Relaxed structures: P63mc CdSe(11-20) on I4/mmm Ba4Sb2O(101)

3 cells of CdSe(11-20) on 3 of Ba4Sb2O(101), with [1-10-1] along [1-1-1]; the film is strained by −1.3% and −4.5% in the plane and +3.4% along its normal. The learned potential PET-MAD placed the film on the substrate, for up to three pairs of terminations. DFT then relaxed up to 6 Å on each side of the interface, with the rest of the substrate held and the rest of the film rigid, and the same atoms of each slab alone.

The strained slab of P63mc CdSe(11-20) alone (66 Cd and 66 Se atoms), relaxed in r2SCAN+rVV10:
132
Lattice="2.6256 9.4861 0 -15.7538 0 0 0 0 35.84" pbc="T T F"
Se -11.795 0.461 6.551
Se -0.465 1.453 6.57
Se -5.669 3.623 6.552
Se -10.093 4.617 6.573
Se 0.458 6.786 6.551
Se -3.965 7.78 6.574
Cd -13.794 1.905 7.256
Cd -10.01 2.15 7.256
Cd -7.669 5.065 7.256
Cd -3.883 5.312 7.262
Cd -1.541 8.23 7.256
Cd 2.245 8.471 7.256
Cd -1.562 1.972 8.886
Cd -5.786 2.448 8.884
Cd -11.187 5.136 8.889
Cd 0.343 5.611 8.884
Cd -5.062 8.3 8.889
Cd -9.286 8.772 8.884
Se -3.866 0.646 9.019
Se -8.229 1.391 9.017
Se -13.491 3.81 9.017
Se -2.1 4.551 9.017
Se -7.366 6.971 9.018
Se -11.729 7.713 9.018
Se -11.768 0.644 11.175
Se -0.343 1.375 11.182
Se -5.641 3.806 11.175
Se -9.969 4.536 11.184
Se 0.486 6.968 11.174
Se -3.843 7.697 11.184
Cd -9.488 1.958 11.258
Cd -13.686 2.431 11.252
Cd -3.36 5.12 11.257
Cd -7.559 5.593 11.252
Cd -12.988 8.284 11.258
Cd -1.434 8.754 11.253
Se -3.888 0.694 13.444
Se -8.184 1.348 13.446
Cd -1.572 1.938 13.447
Cd -5.809 2.475 13.444
Se -13.515 3.856 13.444
Se -2.057 4.51 13.446
Cd -11.199 5.1 13.447
Cd 0.318 5.637 13.444
Se -7.389 7.018 13.444
Se -11.684 7.672 13.446
Cd -5.072 8.262 13.447
Cd -9.31 8.799 13.444
Se -11.765 0.694 15.683
Se -0.307 1.348 15.684
Cd -9.448 1.938 15.685
Cd -13.686 2.475 15.682
Se -5.638 3.856 15.683
Se -9.934 4.51 15.684
Cd -3.322 5.1 15.685
Cd -7.559 5.637 15.682
Se 0.488 7.018 15.683
Se -3.807 7.672 15.684
Cd -12.949 8.262 15.685
Cd -1.433 8.799 15.682
Se -3.888 0.694 17.921
Se -8.184 1.348 17.922
Cd -1.572 1.938 17.923
Cd -5.809 2.475 17.92
Se -13.515 3.856 17.921
Se -2.057 4.51 17.922
Cd -11.199 5.1 17.923
Cd 0.318 5.637 17.92
Se -7.389 7.018 17.921
Se -11.684 7.672 17.922
Cd -5.072 8.262 17.923
Cd -9.31 8.799 17.92
Se -11.765 0.694 20.159
Se -0.307 1.348 20.16
Cd -9.448 1.938 20.161
Cd -13.686 2.475 20.158
Se -5.638 3.856 20.159
Se -9.934 4.51 20.16
Cd -3.322 5.1 20.161
Cd -7.559 5.637 20.158
Se 0.488 7.018 20.159
Se -3.807 7.672 20.16
Cd -12.949 8.262 20.161
Cd -1.433 8.799 20.158
Se -3.888 0.694 22.397
Se -8.184 1.348 22.399
Cd -1.572 1.938 22.399
Cd -5.809 2.475 22.396
Se -13.515 3.856 22.397
Se -2.057 4.51 22.399
Cd -11.199 5.1 22.399
Cd 0.318 5.637 22.396
Se -7.389 7.018 22.397
Se -11.684 7.672 22.399
Cd -5.072 8.262 22.399
Cd -9.31 8.799 22.396
Cd -9.496 1.961 24.584
Cd -13.686 2.427 24.586
Cd -3.369 5.123 24.584
Cd -7.56 5.589 24.586
Cd -12.997 8.285 24.584
Cd -1.433 8.751 24.586
Se -11.769 0.639 24.668
Se -0.345 1.376 24.664
Se -5.642 3.801 24.668
Se -9.972 4.538 24.664
Se 0.484 6.963 24.668
Se -3.846 7.7 24.664
Se -3.861 0.64 26.824
Se -8.231 1.389 26.823
Se -13.488 3.802 26.824
Se -2.104 4.551 26.823
Se -7.362 6.964 26.824
Se -11.732 7.714 26.823
Cd -1.565 1.977 26.962
Cd -5.784 2.438 26.956
Cd -11.192 5.139 26.962
Cd 0.343 5.6 26.956
Cd -5.066 8.301 26.962
Cd -9.285 8.762 26.956
Cd -13.793 1.895 28.587
Cd -10.015 2.149 28.583
Cd -7.666 5.057 28.587
Cd -3.888 5.311 28.583
Cd -1.54 8.219 28.587
Cd 2.238 8.473 28.583
Se -11.794 0.454 29.289
Se -0.464 1.454 29.277
Se -5.667 3.616 29.289
Se -10.092 4.616 29.277
Se 0.459 6.778 29.289
Se -3.965 7.778 29.277

The interface (60 Ba, 66 Cd, 15 O, 30 Sb and 66 Se atoms), relaxed in r2SCAN+rVV10:
237
Lattice="2.6256 9.4861 0 -15.7538 0 0 0 0 64" pbc="T T F"
Ba -13.133 7.097 7.768
Ba -7.882 7.097 7.768
Ba -2.631 7.097 7.768
O -10.508 7.791 8.009
O -5.257 7.791 8.009
O -0.006 7.791 8.009
Ba -13.134 0.591 8.938
Ba -7.883 0.591 8.938
Ba -2.632 0.591 8.938
Sb -13.125 4.114 9.665
Sb -7.873 4.114 9.665
Sb -2.622 4.114 9.665
Ba -10.502 6.334 10.195
Ba -5.251 6.334 10.195
Ba 0.001 6.334 10.195
Sb -13.134 8.915 10.938
Sb -7.883 8.915 10.938
Sb -2.632 8.915 10.938
Ba -10.501 2.838 11.951
Ba -5.25 2.838 11.951
Ba 0.002 2.838 11.951
Ba -13.128 5.814 12.792
O -10.502 5.814 12.792
Ba -7.877 5.814 12.792
O -5.251 5.814 12.792
Ba -2.626 5.814 12.792
O 0 5.814 12.792
Ba -10.502 8.801 13.652
Ba -5.251 8.801 13.652
Ba 0 8.801 13.652
Sb -13.128 2.677 14.62
Sb -7.877 2.677 14.62
Sb -2.626 2.677 14.62
Ba -10.502 5.087 15.315
Ba -5.251 5.087 15.315
Ba 0 5.087 15.315
Sb -13.128 7.497 16.009
Sb -7.877 7.497 16.009
Sb -2.626 7.497 16.009
Ba -10.502 1.374 16.977
Ba -5.251 1.374 16.977
Ba 0 1.374 16.977
Ba -13.128 4.361 17.838
O -10.502 4.361 17.838
Ba -7.877 4.361 17.838
O -5.251 4.361 17.838
Ba -2.626 4.361 17.838
O 0 4.361 17.838
Ba -10.502 7.347 18.698
Ba -5.251 7.347 18.698
Ba 0 7.347 18.698
Sb -13.128 1.223 19.666
Sb -7.877 1.223 19.666
Sb -2.626 1.223 19.666
Ba -10.502 3.634 20.361
Ba -5.251 3.634 20.361
Ba 0 3.634 20.361
Sb -13.128 6.044 21.055
Sb -7.877 6.044 21.055
Sb -2.626 6.044 21.055
Ba -13.128 9.406 22.023
Ba -7.877 9.406 22.023
Ba -2.626 9.406 22.023
Ba -13.128 2.907 22.884
O -10.502 2.907 22.884
Ba -7.877 2.907 22.884
O -5.251 2.907 22.884
Ba -2.626 2.907 22.884
O 0 2.907 22.884
Ba -10.502 5.894 23.744
Ba -5.251 5.894 23.744
Ba 0 5.894 23.744
Sb -10.502 9.256 24.713
Sb -5.251 9.256 24.713
Sb 0 9.256 24.713
Ba -10.502 2.18 25.407
Ba -5.251 2.18 25.407
Ba 0 2.18 25.407
Sb -13.128 4.59 26.101
Sb -7.877 4.59 26.101
Sb -2.626 4.59 26.101
Ba -2.618 8.049 27.143
Ba -7.878 8.075 27.102
Ba -13.165 8.064 27.196
O -10.503 1.139 27.899
Ba -13.13 1.434 27.883
Ba -7.874 1.391 27.873
Ba -2.639 1.352 27.933
O -5.273 1.193 27.964
O -0.002 1.246 28.023
Ba -5.263 4.575 28.64
Ba -10.479 4.769 28.592
Ba -0.009 4.6 28.669
Sb -0.059 7.823 29.811
Sb -5.261 7.862 29.752
Sb -10.544 7.988 29.825
Ba -10.504 0.963 30.518
Ba -5.319 0.832 30.63
Sb -13.023 3.504 30.621
Ba 0.037 0.949 30.654
Sb -7.895 3.358 30.693
Sb -2.718 3.142 30.87
Ba -7.906 6.692 31.738
Ba -2.83 6.359 31.836
Ba -13.058 6.612 31.934
Cd -11.853 3.562 33.127
Cd -2.308 1.977 33.374
Cd -8.004 3.555 33.413
Se 0.273 2.741 33.6
Se -5.45 5.157 33.577
Se -11.239 1.061 33.728
Se -10.027 5.458 33.723
Se -3.395 9.111 33.732
Se 1.077 8.731 33.788
Cd -13.765 1.054 34.409
Cd -5.274 7.532 34.541
Cd -1.184 8.056 34.677
Se -13.168 5.029 35.685
Se -3.491 1.969 35.849
Cd -4.234 4.49 35.797
Se -1.818 5.786 35.829
Se -7.957 2.617 35.899
Cd 0.182 4.004 35.901
Cd -9.521 6.733 35.903
Cd -5.934 1.007 36.048
Cd 2.091 7.612 35.987
Cd -10.171 1.204 36.107
Se -7.19 8.066 36.151
Se -11.287 8.702 36.196
Cd -12.133 4.525 38.048
Se -0.042 2.595 38.142
Se -3.516 8.881 38.145
Cd -2.342 1.317 38.163
Se -11.507 1.953 38.224
Cd -7.756 3.928 38.2
Se -5.327 4.959 38.165
Cd -1.631 7.025 38.188
Se 0.734 8.2 38.184
Cd -13.868 0.815 38.267
Se -9.729 5.619 38.263
Cd -5.781 7.53 38.291
Cd -5.994 0.736 40.422
Cd -10.231 1.274 40.425
Se -3.619 1.864 40.425
Se -7.915 2.518 40.423
Cd 0.133 3.898 40.422
Cd -4.104 4.436 40.425
Se -13.246 5.026 40.425
Se -1.788 5.68 40.423
Cd -9.494 7.061 40.422
Cd 2.022 7.598 40.425
Se -7.12 8.188 40.425
Se -11.415 8.842 40.423
Cd -13.87 0.736 42.66
Cd -2.354 1.274 42.663
Se -11.496 1.864 42.663
Se -0.038 2.518 42.661
Cd -7.744 3.898 42.66
Cd -11.981 4.436 42.663
Se -5.369 5.026 42.663
Se -9.665 5.68 42.661
Cd -1.618 7.061 42.66
Cd -5.855 7.598 42.663
Se 0.757 8.188 42.663
Se -3.539 8.842 42.661
Cd -5.994 0.736 44.899
Cd -10.231 1.274 44.902
Se -3.619 1.864 44.901
Se -7.915 2.518 44.899
Cd 0.133 3.898 44.899
Cd -4.104 4.436 44.902
Se -13.246 5.026 44.901
Se -1.788 5.68 44.899
Cd -9.494 7.061 44.899
Cd 2.022 7.598 44.902
Se -7.12 8.188 44.901
Se -11.415 8.842 44.899
Cd -13.87 0.736 47.137
Cd -2.354 1.274 47.14
Se -11.496 1.864 47.139
Se -0.038 2.518 47.137
Cd -7.744 3.898 47.137
Cd -11.981 4.436 47.14
Se -5.369 5.026 47.139
Se -9.665 5.68 47.137
Cd -1.618 7.061 47.137
Cd -5.855 7.598 47.14
Se 0.757 8.188 47.139
Se -3.539 8.842 47.137
Cd -5.994 0.736 49.375
Cd -10.231 1.274 49.378
Se -3.619 1.864 49.377
Se -7.915 2.518 49.376
Cd 0.133 3.898 49.375
Cd -4.104 4.436 49.378
Se -13.246 5.026 49.377
Se -1.788 5.68 49.376
Cd -9.494 7.061 49.375
Cd 2.022 7.598 49.378
Se -7.12 8.188 49.377
Se -11.415 8.842 49.376
Cd -13.87 0.785 51.564
Cd -2.307 1.251 51.562
Se -11.457 1.836 51.642
Se -0.034 2.573 51.647
Cd -7.744 3.947 51.564
Cd -11.934 4.413 51.562
Se -5.331 4.998 51.642
Se -9.661 5.735 51.647
Cd -1.617 7.109 51.564
Cd -5.807 7.575 51.562
Se 0.796 8.16 51.642
Se -3.534 8.897 51.647
Se -3.572 1.822 53.801
Se -7.942 2.572 53.802
Se -13.199 4.984 53.801
Se -1.815 5.734 53.802
Se -7.072 8.146 53.801
Se -11.443 8.896 53.802
Cd -6.019 0.774 53.935
Cd -10.238 1.235 53.941
Cd 0.108 3.936 53.935
Cd -4.111 4.397 53.941
Cd -9.519 7.098 53.935
Cd 2.015 7.559 53.941
Cd -1.788 1.063 55.562
Cd -13.764 1.317 55.565
Cd -11.415 4.225 55.562
Cd -7.637 4.479 55.565
Cd -5.289 7.387 55.562
Cd -1.511 7.641 55.565
Se -11.338 1.758 56.255
Se -0.009 2.758 56.267
Se -5.211 4.92 56.255
Se -9.636 5.92 56.267
Se 0.915 8.082 56.255
Se -3.51 9.082 56.267
